Relaxed surfaces of Sc3Ge7 (Cmmm)

Miller indices refer to the conventional cell with roughly a = 3.9 Å, b = 23.9 Å, c = 4.0 Å. A slab's termination, or an adsorbate's site, needn't be the most stable one. Unless it was free, the lattice is the bulk crystal's, which may come from another functional.

A (010) slab (7 Ge and 3 Sc atoms), relaxed in r2SCAN with the first 3 atoms held:
10
Lattice="3.8428 0 0 0 3.91 0 0 0 24.7868" pbc="T T F"
Sc 1.921 1.955 10.557
Ge 1.921 0 12.731
Ge 0 1.955 12.756
Sc 0 1.955 7.823
Ge 1.921 0 8.05
Ge 0 0 9.902
Sc 0 0 14.93
Ge 1.921 1.955 15.48
Ge 0 1.955 17.442
Ge 1.921 0 17.524

A (010) slab (14 Ge and 6 Sc atoms), relaxed in r2SCAN with the first 8 atoms held:
20
Lattice="3.8428 0 0 0 7.8199 0 0 0 26.9866" pbc="T T F"
Ge 1.921 0 12.033
Ge 1.921 3.91 12.033
Sc 0 1.955 12.756
Sc 0 5.865 12.756
Ge 0 0 14.931
Ge 0 3.91 14.931
Ge 1.921 1.955 14.956
Ge 1.921 5.865 14.956
Ge 1.921 7.241 7.286
Ge 0 0.79 7.911
Sc 1.921 1.888 9.666
Sc 1.921 5.898 9.76
Ge 0 3.9 10.271
Ge 0 7.775 10.424
Sc 1.921 3.86 17.115
Sc 1.921 0.041 17.174
Ge 0 1.962 17.74
Ge 0 5.879 17.678
Ge 0 3.89 19.46
Ge 1.921 5.727 19.56

A (151) slab (35 Ge and 15 Sc atoms), relaxed in r2SCAN:
50
Lattice="5.4822 0 0 1.2518 13.8719 0 0 0 24.8035" pbc="T T F"
Ge 5.456 1.052 7.212
Ge 1.332 9.177 7.324
Ge 2.616 12.606 7.505
Ge 5.325 12.6 7.543
Ge 1.359 3.819 7.628
Sc 2.709 1.323 7.68
Ge 4.03 3.823 7.665
Sc 2.578 6.496 7.662
Ge 5.331 7.259 7.705
Sc 4.01 9.891 7.85
Sc 5.428 5.228 9.812
Ge 4.038 7.93 9.835
Ge 2.549 11.227 9.907
Ge 4.01 13.69 9.905
Sc 0.021 0.013 10.04
Ge 1.355 2.633 9.951
Ge 4.117 2.594 9.963
Ge 5.385 11.202 9.962
Sc 1.258 8.585 10.172
Ge 2.677 5.839 10.273
Sc 2.752 3.86 12.249
Ge 1.328 6.665 12.263
Ge 1.411 1.254 12.402
Ge 4.127 1.266 12.427
Ge 2.702 9.899 12.377
Ge 5.418 9.91 12.402
Ge 1.299 12.518 12.402
Sc 4.04 12.518 12.402
Ge 5.501 4.5 12.541
Sc 4.077 7.304 12.554
Ge 4.152 5.326 14.531
Sc 5.571 2.58 14.632
Ge 2.712 8.57 14.841
Sc 1.326 11.152 14.763
Ge 2.695 13.835 14.841
Ge 5.474 8.532 14.853
Ge 4.071 11.347 14.898
Ge 5.532 13.809 14.896
Ge 2.791 3.235 14.968
Sc 1.401 5.937 14.992
Sc 2.819 1.274 16.954
Ge 1.498 3.906 17.099
Sc 4.251 4.668 17.141
Ge 2.799 7.342 17.139
Sc 4.12 9.842 17.123
Ge 5.47 7.346 17.175
Ge 2.756 12.436 17.261
Ge 5.465 12.431 17.298
Ge 5.497 1.988 17.48
Ge 1.373 10.113 17.592

A (130) slab (42 Ge and 18 Sc atoms), relaxed in r2SCAN:
60
Lattice="7.8199 0 0 0 13.3682 0 0 0 25.3016" pbc="T T F"
Ge 5.865 1.513 7.597
Ge 5.865 11.515 7.901
Ge 0.01 6.704 8.047
Ge 3.9 6.704 8.047
Ge 1.955 11.532 8.047
Ge 3.957 2.944 8.566
Ge 7.773 2.944 8.566
Sc 5.865 8.447 9.029
Sc 1.955 8.479 9.029
Ge 3.945 10.501 9.24
Ge 7.785 10.501 9.24
Sc 3.931 0.052 9.282
Sc 7.799 0.052 9.282
Sc 5.865 4.964 9.343
Sc 1.955 4.979 9.372
Ge 1.955 2.013 9.881
Ge 5.865 2.087 10.177
Ge 3.92 6.942 10.473
Ge 7.81 6.942 10.473
Ge 1.955 12.124 10.721
Ge 5.865 12.111 10.698
Ge 3.916 4.653 11.418
Ge 7.814 4.653 11.418
Ge 1.955 9.605 11.692
Ge 5.865 9.618 11.673
Ge 0.025 1.093 12.019
Ge 3.885 1.093 12.019
Sc 1.955 6.87 12.476
Sc 5.865 6.869 12.538
Sc 0 11.711 12.651
Sc 3.91 11.711 12.651
Sc 1.955 3.186 12.763
Sc 5.865 3.184 12.825
Ge 3.935 8.962 13.282
Ge 7.795 8.962 13.282
Ge 1.955 0.437 13.629
Ge 5.865 0.449 13.61
Ge 0.006 5.401 13.884
Ge 3.904 5.401 13.884
Ge 1.955 11.311 14.604
Ge 5.865 11.298 14.58
Ge 0.01 3.113 14.828
Ge 3.9 3.113 14.828
Ge 1.955 7.968 15.125
Ge 5.865 8.041 15.421
Sc 5.865 5.076 15.929
Sc 1.955 5.09 15.959
Sc 0.021 10.002 16.02
Sc 3.889 10.002 16.02
Ge 0.035 12.922 16.061
Ge 3.875 12.922 16.061
Sc 1.955 1.608 16.272
Sc 5.865 1.575 16.273
Ge 0.047 7.111 16.735
Ge 3.863 7.111 16.735
Ge 3.92 3.351 17.255
Ge 7.81 3.351 17.255
Ge 5.865 11.89 17.254
Ge 1.955 11.907 17.4
Ge 1.955 8.541 17.705

A (131) slab (56 Ge and 24 Sc atoms), relaxed in r2SCAN:
80
Lattice="5.4822 0 0 2.5986 25.486 0 0 0 25.2766" pbc="T T F"
Ge 5.376 24.899 7.32
Sc 2.629 25.384 7.702
Ge 3.958 22.787 7.815
Ge 6.814 22.78 7.766
Ge 5.53 9.949 8.247
Ge 2.725 9.985 8.208
Ge 5.453 19.455 8.231
Ge 1.447 6.801 8.299
Sc 2.671 20.214 8.644
Sc 4.117 7.545 8.684
Ge 5.445 4.97 8.994
Ge 3.984 17.653 8.992
Sc 2.708 4.272 9.069
Sc 6.719 16.958 9.1
Ge 1.385 1.713 9.349
Ge 4.159 1.724 9.379
Ge 4.116 11.943 9.479
Ge 5.491 14.307 9.649
Ge 2.669 14.329 9.667
Sc 1.376 11.816 9.983
Ge 2.653 24.336 10.123
Sc 5.401 24.544 10.151
Ge 6.69 21.95 10.329
Ge 4.082 21.943 10.374
Ge 2.711 9.182 10.673
Ge 5.452 9.17 10.709
Ge 4.162 6.021 10.999
Ge 2.695 18.736 10.998
Sc 5.398 19.44 11.133
Sc 1.358 6.706 11.234
Sc 5.542 3.37 11.449
Sc 4.091 16.093 11.441
Ge 2.794 4.037 11.747
Ge 6.837 16.74 11.77
Ge 1.466 0.917 11.896
Ge 4.165 0.895 11.909
Ge 2.748 13.563 12.169
Ge 5.448 13.598 12.186
Sc 4.135 11.015 12.516
Ge 1.396 11.058 12.537
Ge 5.433 23.634 12.739
Sc 2.694 23.677 12.761
Ge 4.081 21.129 13.108
Ge 6.863 21.095 13.091
Ge 2.765 8.289 13.38
Ge 5.547 8.311 13.368
Ge 1.436 5.17 13.53
Ge 5.474 17.953 13.506
Sc 4.17 5.836 13.828
Sc 2.738 18.599 13.836
Sc 2.872 2.5 14.043
Sc 6.913 15.252 14.143
Ge 5.551 3.186 14.278
Ge 4.134 15.956 14.279
Ge 1.519 0.024 14.603
Ge 4.26 0.036 14.568
Ge 2.747 12.749 14.903
Ge 5.621 12.742 14.948
Sc 1.429 10.149 15.126
Ge 4.176 10.356 15.153
Sc 5.453 22.876 15.294
Ge 4.16 20.363 15.609
Ge 6.821 20.385 15.627
Ge 2.713 22.75 15.797
Ge 2.845 7.494 15.928
Ge 5.554 7.482 15.897
Sc 1.523 4.934 16.207
Sc 5.592 17.734 16.177
Ge 4.267 4.237 16.283
Ge 2.845 17.04 16.284
Sc 5.596 1.662 16.593
Sc 4.158 14.478 16.632
Ge 2.784 2.406 16.978
Ge 6.858 15.237 17.046
Ge 6.781 24.743 17.029
Ge 4.104 24.708 17.068
Ge 2.871 11.905 17.461
Ge 5.497 11.913 17.51
Sc 4.2 9.308 17.575
Ge 1.453 9.793 17.956
